Relaxed surfaces of Al8CdB14 (P-6m2)

Miller indices refer to the conventional cell with roughly a = 3.0 Å, c = 28.0 Å. A slab's termination, or an adsorbate's site, needn't be the most stable one. Unless it was free, the lattice is the bulk crystal's, which may come from another functional.

A (0001) slab (8 Al, 14 B and 1 Cd atoms), relaxed in r2SCAN with the first 17 atoms held:
23
Lattice="2.9931 0 0 -1.4965 2.5921 0 0 0 39.8648" pbc="T T F"
B 1.497 0.864 12.182
B 0 1.728 12.181
Al 0 0 13.801
B 1.497 0.864 15.448
B 0 1.728 15.447
Al 0 0 17.075
B 1.497 0.864 18.709
B 0 1.728 18.709
Al 0 0 20.343
B 1.497 0.864 21.97
B 0 1.728 21.971
Al 0 0 23.617
B 1.497 0.864 25.236
B 0 1.728 25.237
Al 0 0 26.905
B 0 1.728 28.49
B 1.497 0.864 28.554
Al 0 0 7.17
B 1.497 0.864 8.93
B 0 1.728 8.929
Al 0 0 10.516
Al 0 0 30.214
Cd 0 1.728 32.705

A (10-18) slab (40 Al, 70 B and 5 Cd atoms), relaxed in r2SCAN with the first 40 atoms held:
115
Lattice="2.9931 0 0 0 34.7877 0 0 0 24.1872" pbc="T T F"
Al 0 21.576 10.228
B 1.497 31.741 10.241
Al 1.497 17.391 10.349
Al 0 13.178 10.45
B 0 27.577 10.379
B 1.497 23.414 10.516
B 0 19.246 10.65
B 1.497 15.037 10.754
B 1.497 4.248 11.352
B 0 0.091 11.495
B 1.497 30.712 11.629
Al 0 6.159 11.695
Al 1.497 1.945 11.795
Cd 0 9.153 11.766
B 0 26.547 11.766
B 1.497 22.383 11.903
Al 0 32.548 11.917
B 0 18.215 12.037
Al 1.497 28.374 12.046
B 0 3.785 12.085
B 1.497 14.059 12.18
Al 0 24.205 12.179
B 1.497 34.363 12.188
Al 1.497 20.031 12.309
B 0 30.196 12.322
Al 0 15.846 12.43
Al 1.497 11.633 12.531
B 1.497 26.032 12.46
B 0 21.869 12.597
B 1.497 17.701 12.731
B 0 13.492 12.835
B 0 2.703 13.434
B 1.497 33.334 13.576
B 0 29.166 13.711
Al 1.497 4.613 13.776
Cd 1.497 7.608 13.847
B 1.497 25.002 13.847
Al 0 0.4 13.877
B 0 20.837 13.984
Al 1.497 31.003 13.998
Al 0 8.001 6.286
Al 1.497 4.402 6.701
B 1.497 6.502 6.89
B 0 3.011 7.346
Cd 1.497 10.117 7.542
Al 0 0.732 7.567
B 1.497 33.907 7.634
B 0 6.337 7.671
Cd 0 12.622 7.734
B 0 29.769 7.772
Al 1.497 31.44 7.755
B 1.497 25.595 7.9
Al 0 27.271 7.882
B 1.497 2.632 8.043
B 0 21.435 8.024
Al 1.497 23.12 8.012
B 1.497 17.323 8.15
Al 0 19.001 8.163
B 0 33.336 8.212
Al 1.497 15.007 8.306
B 1.497 29.186 8.33
B 0 25.019 8.465
B 1.497 20.858 8.595
B 0 16.708 8.695
Al 1.497 7.579 8.982
B 0 5.866 9.367
B 1.497 1.686 9.479
Al 0 3.574 9.612
B 0 32.277 9.586
B 1.497 28.104 9.71
B 0 23.935 9.843
Al 1.497 34.11 9.843
B 1.497 5.381 10.046
B 1.497 19.766 9.971
Al 0 29.921 9.981
B 0 1.168 10.139
B 0 15.577 10.086
Al 1.497 25.756 10.111
B 1.497 2.215 14.146
B 1.497 16.648 14.104
Al 0 26.827 14.112
B 0 12.455 14.204
Al 1.497 22.658 14.247
B 0 32.81 14.251
Al 0 10.064 14.45
Al 0 18.487 14.374
B 1.497 28.644 14.384
Al 1.497 14.292 14.462
B 0 24.472 14.515
B 1.497 20.303 14.65
B 1.497 11.856 14.821
B 0 16.116 14.771
B 1.497 1.08 15.54
B 0 31.723 15.635
B 1.497 27.561 15.76
Al 0 2.835 15.879
B 0 23.391 15.899
B 1.497 19.22 16.025
B 0 0.464 16.076
B 0 15.013 16.133
Al 1.497 33.588 16.068
B 1.497 10.726 16.151
Al 0 29.462 16.215
B 1.497 31.143 16.201
Cd 0 5.715 16.272
Al 1.497 25.308 16.343
B 0 26.983 16.323
Al 0 21.136 16.483
B 1.497 22.809 16.457
B 0 10.111 16.645
Al 0 12.739 16.602
Al 1.497 16.972 16.58
B 0 18.645 16.586
Al 1.497 8.504 16.673
B 1.497 14.417 16.661

A (10-17) slab (40 Al, 70 B and 5 Cd atoms), relaxed in r2SCAN with the first 46 atoms held:
115
Lattice="2.9931 0 0 1.4965 33.3076 0 0 0 26.1503" pbc="T T F"
B 1.497 23.041 10.953
Al 2.993 24.877 11.116
B 2.993 18.89 11.348
B 1.497 26.718 11.281
B 1.497 4.907 11.537
Al 1.497 20.72 11.506
Cd 2.993 9.829 11.644
B 1.497 14.751 11.75
B 2.993 22.571 11.679
Al 2.993 6.836 11.76
B 2.993 0.768 11.939
Al 2.993 16.55 11.889
Al 1.497 2.637 12.123
B 1.497 18.42 12.073
B 2.993 4.491 12.297
Al 1.497 12.351 12.252
B 2.993 29.925 12.334
B 2.993 14.226 12.439
Al 1.497 31.775 12.506
B 1.497 0.296 12.664
B 1.497 25.777 12.73
Al 2.993 27.618 12.896
B 2.993 21.629 13.127
B 1.497 29.453 13.058
Al 1.497 23.465 13.289
B 1.497 17.478 13.522
B 2.993 25.306 13.455
B 2.993 3.495 13.711
Al 2.993 19.308 13.68
Cd 1.497 8.417 13.817
Al 1.497 5.424 13.934
B 2.993 13.339 13.924
B 1.497 21.159 13.852
Al 1.497 15.138 14.062
B 2.993 32.663 14.113
B 2.993 17.008 14.247
Al 2.993 1.225 14.297
Al 2.993 10.939 14.426
B 1.497 3.079 14.471
B 1.497 28.513 14.508
B 1.497 12.814 14.613
Al 2.993 30.363 14.68
B 1.497 32.192 14.837
B 2.993 24.365 14.904
Al 1.497 26.206 15.07
B 2.993 28.041 15.232
B 1.497 7.986 7.525
Al 2.993 9.568 7.459
Al 1.497 5.439 7.713
B 2.993 3.774 7.778
Al 2.993 1.267 8.036
B 2.993 7.411 8.055
B 2.993 32.908 8.156
B 1.497 3.227 8.359
Al 2.993 30.425 8.423
B 1.497 28.758 8.546
Al 1.497 26.265 8.815
B 1.497 32.36 8.75
Cd 1.497 11.744 8.936
B 2.993 24.59 8.922
B 2.993 28.205 9.136
Al 2.993 22.116 9.19
B 1.497 20.438 9.309
B 2.993 6.392 9.443
B 1.497 24.044 9.518
Al 1.497 18.009 9.595
B 2.993 16.341 9.695
B 1.497 2.228 9.801
Al 1.497 8.22 9.769
B 2.993 19.897 9.912
Al 2.993 4.052 9.99
Al 2.993 14.014 10.008
B 1.497 5.924 10.163
B 1.497 31.375 10.195
B 1.497 15.759 10.277
Al 2.993 33.205 10.349
B 2.993 1.748 10.505
B 2.993 27.209 10.581
Al 1.497 29.041 10.74
B 2.993 30.895 10.903
B 1.497 20.187 15.281
Al 2.993 22.038 15.449
B 1.497 23.874 15.603
B 2.993 16.039 15.686
Al 1.497 17.882 15.837
B 1.497 2.007 15.921
B 1.497 11.872 16.048
B 2.993 19.713 15.99
Cd 2.993 6.761 16.093
Al 2.993 13.708 16.193
B 1.497 31.181 16.271
Al 2.993 3.711 16.412
Al 1.497 9.485 16.409
B 1.497 15.545 16.378
B 2.993 1.403 16.488
Al 2.993 33.063 16.596
B 2.993 11.308 16.693
B 2.993 27.039 16.668
B 2.993 30.643 16.875
B 1.497 22.876 17.048
Al 1.497 28.968 16.995
B 1.497 26.492 17.263
B 2.993 18.718 17.428
Al 2.993 24.818 17.374
B 2.993 22.326 17.641
B 1.497 14.532 17.81
Al 1.497 20.658 17.772
B 1.497 18.185 18.03
B 2.993 10.28 18.092
Al 2.993 16.51 18.14
Al 1.497 12.296 18.426
B 2.993 13.982 18.385
Cd 1.497 5.362 18.515
B 1.497 9.707 18.623
Al 2.993 8.107 18.713

A (10-16) slab (40 Al, 70 B and 5 Cd atoms), relaxed in r2SCAN with the first 49 atoms held:
115
Lattice="2.9931 0 0 0 31.9696 0 0 0 27.5518" pbc="T T F"
B 1.497 23.655 11.486
Al 0 25.498 11.523
B 1.497 27.346 11.563
B 1.497 2.761 11.719
Al 0 4.639 11.776
B 1.497 6.5 11.823
B 0 19.541 12.162
Al 1.497 21.377 12.195
B 0 23.236 12.241
Al 1.497 0.505 12.441
B 0 30.617 12.395
B 0 2.34 12.474
B 1.497 15.438 12.844
Al 0 17.243 12.86
B 1.497 19.121 12.917
Cd 0 10.521 13.073
B 1.497 26.505 13.073
Al 0 28.353 13.113
B 1.497 30.195 13.15
B 1.497 5.603 13.302
Al 0 7.542 13.392
Al 1.497 13.079 13.508
B 0 14.961 13.568
B 0 22.394 13.751
Al 1.497 24.237 13.788
B 0 26.085 13.828
B 0 1.5 13.984
Al 1.497 3.378 14.041
B 0 5.239 14.088
B 1.497 18.28 14.427
Al 0 20.116 14.46
B 1.497 21.975 14.506
B 1.497 1.079 14.739
B 1.497 29.356 14.66
Al 0 31.214 14.706
B 0 14.177 15.109
Al 1.497 15.982 15.125
B 0 17.86 15.182
Cd 1.497 9.26 15.338
B 0 25.244 15.338
Al 1.497 27.092 15.378
B 0 28.934 15.414
B 0 4.342 15.566
Al 1.497 6.281 15.657
Al 0 11.818 15.773
B 1.497 13.7 15.832
B 1.497 21.133 16.015
Al 0 22.976 16.052
B 1.497 24.824 16.093
B 1.497 5.194 7.297
Al 0 6.906 7.32
Al 1.497 2.87 7.651
B 0 4.781 7.926
B 0 1.275 7.979
Al 0 30.836 8.43
B 1.497 0.805 8.64
B 1.497 29.184 8.689
B 1.497 7.896 8.75
Al 1.497 26.729 9.125
B 0 28.683 9.326
B 0 25.067 9.354
B 0 4.033 9.512
B 0 7.72 9.491
Al 1.497 5.78 9.568
Al 0 22.609 9.791
B 1.497 20.945 10.023
B 1.497 24.558 9.983
Al 0 1.78 10.157
B 1.497 3.601 10.24
B 1.497 31.916 10.159
Al 1.497 18.535 10.471
Cd 1.497 12.039 10.576
B 0 16.878 10.688
B 0 20.445 10.66
B 0 27.785 10.831
Al 1.497 8.867 10.852
Al 1.497 29.633 10.856
B 0 31.487 10.898
B 0 6.93 11.094
Al 0 14.557 11.192
B 1.497 16.334 11.304
B 1.497 0.161 16.274
B 1.497 3.989 16.346
B 0 16.991 16.681
Al 1.497 18.849 16.709
B 0 20.693 16.747
Al 0 1.816 16.877
B 0 28.026 16.911
B 0 31.555 16.899
Al 1.497 29.926 17.119
B 1.497 12.845 17.324
Al 0 14.691 17.355
B 1.497 16.546 17.407
B 1.497 23.919 17.594
B 1.497 27.528 17.55
Al 0 5.106 17.76
Cd 0 7.915 17.844
Al 0 25.868 17.784
B 1.497 3.223 17.928
Al 1.497 10.51 17.933
B 0 12.345 18.018
B 0 19.789 18.246
B 0 23.41 18.222
Al 1.497 21.749 18.457
B 0 3.1 18.739
B 1.497 15.624 18.899
B 1.497 19.292 18.879
Al 0 17.629 19.097
B 0 11.449 19.506
B 0 15.116 19.518
Al 1.497 13.447 19.711
Al 1.497 3.952 20.056
B 1.497 10.968 20.13
Al 0 9.417 20.477
Cd 1.497 6.705 20.558

A (10-15) slab (40 Al, 70 B and 5 Cd atoms), relaxed in r2SCAN with the first 48 atoms held:
115
Lattice="2.9931 0 0 1.4965 30.792 0 0 0 27.5843" pbc="T T F"
B 2.993 0.049 11.383
Al 2.993 29.001 11.482
B 1.497 27.155 11.578
B 1.497 7.112 11.803
Al 2.993 5.253 11.893
B 1.497 3.376 11.974
Al 2.993 17.902 12.047
B 1.497 19.78 11.966
B 1.497 16.101 12.164
B 2.993 26.792 12.362
Al 1.497 24.946 12.458
B 2.993 23.105 12.556
B 2.993 3.012 12.758
Cd 2.993 11.214 12.754
Al 1.497 1.179 12.86
B 2.993 15.679 12.92
Al 1.497 13.797 13
B 1.497 30.115 12.951
B 1.497 6.326 13.343
Al 2.993 8.267 13.291
B 1.497 22.742 13.34
Al 2.993 20.885 13.431
B 1.497 19.052 13.533
B 2.993 29.75 13.734
Al 1.497 27.91 13.833
B 2.993 26.064 13.929
Al 1.497 4.162 14.244
B 2.993 6.021 14.154
B 2.993 2.285 14.326
B 2.993 18.689 14.317
Al 1.497 16.811 14.398
B 2.993 15.01 14.515
B 1.497 25.701 14.713
Al 2.993 23.855 14.809
B 1.497 22.014 14.907
B 1.497 1.921 15.109
Cd 1.497 10.123 15.105
Al 2.993 0.088 15.211
B 1.497 14.588 15.272
B 2.993 29.024 15.302
Al 2.993 12.706 15.351
Al 1.497 7.176 15.643
B 2.993 5.235 15.695
B 2.993 21.651 15.692
Al 1.497 19.794 15.782
B 2.993 17.961 15.884
B 1.497 28.659 16.086
Al 2.993 26.819 16.185
Al 2.993 7.238 7.263
B 1.497 5.594 7.43
Al 1.497 3.247 7.995
B 2.993 5.208 8.108
B 2.993 1.647 8.369
B 1.497 8.665 8.646
Al 2.993 10.38 8.789
Al 2.993 22.922 8.829
B 1.497 1.206 9.049
B 1.497 21.278 8.968
Al 1.497 30.056 8.992
B 2.993 28.411 9.343
B 2.993 8.21 9.417
Al 1.497 6.316 9.588
Al 1.497 18.981 9.555
B 2.993 4.496 9.686
Cd 1.497 12.775 9.698
B 2.993 20.897 9.653
B 2.993 17.374 9.897
Al 2.993 26.095 10.028
B 1.497 27.958 10.015
B 1.497 24.347 10.178
B 1.497 4.122 10.436
Al 2.993 2.273 10.51
B 1.497 0.437 10.618
Al 2.993 15.126 10.58
B 1.497 16.895 10.568
B 2.993 7.45 10.985
Al 1.497 9.329 11
B 2.993 23.903 10.963
Al 1.497 21.981 11.133
B 2.993 20.152 11.218
B 1.497 24.947 16.272
B 1.497 4.914 16.456
B 1.497 17.622 16.65
B 1.497 1.092 16.702
Al 2.993 2.808 16.774
B 1.497 13.927 16.841
Al 2.993 15.76 16.846
B 2.993 24.62 17.053
B 2.993 20.919 17.247
Al 1.497 22.748 17.287
B 2.993 0.597 17.356
B 2.993 13.609 17.608
B 1.497 27.882 17.636
Al 2.993 29.767 17.696
Al 2.993 6.288 17.832
Cd 2.993 9.255 17.78
B 1.497 20.566 18.005
B 1.497 4.243 18.12
Al 1.497 11.98 18.111
B 1.497 16.994 18.281
B 2.993 27.461 18.333
Al 2.993 18.814 18.426
B 2.993 4.141 18.547
B 2.993 23.973 18.647
Al 1.497 25.903 18.758
B 2.993 16.627 18.993
B 2.993 13.302 19.323
B 1.497 23.706 19.398
B 1.497 20.139 19.717
Al 1.497 15.308 19.772
B 1.497 13.187 20.123
B 2.993 20.282 20.212
Al 2.993 22.431 20.241
Cd 1.497 9.419 20.428
Al 2.993 11.87 20.971

A (10-14) slab (40 Al, 70 B and 5 Cd atoms), relaxed in r2SCAN with the first 46 atoms held:
115
Lattice="2.9931 0 0 0 29.7939 0 0 0 27.7282" pbc="T T F"
B 1.497 16.716 11.464
B 1.497 7.726 11.814
B 0 0.652 11.953
Al 0 5.88 12.05
B 1.497 23.429 12.113
Al 1.497 28.62 12.197
B 1.497 4.015 12.28
B 0 16.355 12.252
Cd 0 11.89 12.438
Al 0 21.585 12.35
B 0 26.787 12.438
Al 1.497 14.485 12.479
B 1.497 19.765 12.596
B 0 3.714 13.09
Al 0 8.995 13.207
B 1.497 26.486 13.248
Al 1.497 1.895 13.336
B 1.497 7.064 13.412
B 0 19.465 13.407
Al 0 24.654 13.489
B 0 0.052 13.573
Al 1.497 17.6 13.636
B 1.497 22.827 13.733
B 0 15.814 13.894
B 0 6.824 14.244
B 1.497 29.544 14.383
Al 1.497 4.978 14.48
B 0 22.527 14.543
Al 0 27.718 14.627
B 0 3.113 14.71
B 1.497 15.453 14.682
Al 1.497 20.683 14.78
Cd 1.497 10.988 14.868
Al 0 13.583 14.91
B 1.497 25.885 14.868
B 0 18.863 15.026
B 1.497 2.812 15.52
Al 1.497 8.093 15.637
B 0 25.584 15.678
Al 0 0.993 15.766
B 0 6.162 15.842
B 1.497 18.563 15.837
Al 1.497 23.752 15.919
B 1.497 28.943 16.003
Al 0 16.698 16.066
B 0 21.925 16.163
Al 0 7.504 7.293
B 1.497 5.872 7.575
Al 0 23.249 7.599
B 1.497 21.613 7.879
Al 1.497 3.594 8.31
B 0 5.537 8.282
B 1.497 9.027 8.552
Al 0 10.752 8.567
Al 1.497 19.39 8.63
B 0 21.291 8.593
Al 0 26.461 8.724
B 0 2.025 8.813
B 1.497 24.691 8.829
B 0 17.833 9.125
B 0 8.635 9.358
Cd 1.497 13.206 9.364
B 1.497 1.642 9.534
Al 1.497 6.757 9.674
B 0 24.386 9.658
Al 0 29.598 9.698
B 1.497 17.404 9.828
B 0 4.946 9.905
Al 0 15.646 9.95
Al 1.497 22.5 9.976
B 1.497 27.856 9.973
B 0 20.686 10.217
B 1.497 4.643 10.691
B 0 27.456 10.797
Al 0 2.828 10.904
Al 1.497 9.871 10.852
B 0 7.995 10.975
B 1.497 20.4 11.01
Al 1.497 25.592 11.039
B 1.497 1 11.168
Al 0 18.566 11.228
B 0 23.754 11.303
B 1.497 14.875 16.29
B 1.497 5.967 16.646
B 0 28.657 16.8
B 1.497 21.644 16.926
Al 0 3.904 17.064
B 0 14.5 17.053
B 1.497 2.167 17.159
Al 1.497 12.702 17.245
Al 1.497 26.829 17.178
B 0 25.021 17.289
Cd 0 10.171 17.391
Al 0 19.639 17.391
B 1.497 17.873 17.475
B 0 1.752 17.862
B 1.497 24.75 18.077
Al 0 7.424 18.217
B 0 17.42 18.153
Al 1.497 0.253 18.376
B 1.497 5.392 18.352
B 0 28.141 18.447
Al 1.497 15.809 18.569
B 0 13.889 18.676
B 1.497 21.16 18.653
Al 0 23.182 18.702
B 0 5.276 18.784
B 0 21.052 19.092
B 1.497 27.974 19.217
B 1.497 13.517 19.365
B 1.497 24.516 19.842
Al 0 12.005 19.879
Cd 1.497 9.291 20.066
Al 0 26.831 20.229
B 0 24.712 20.35
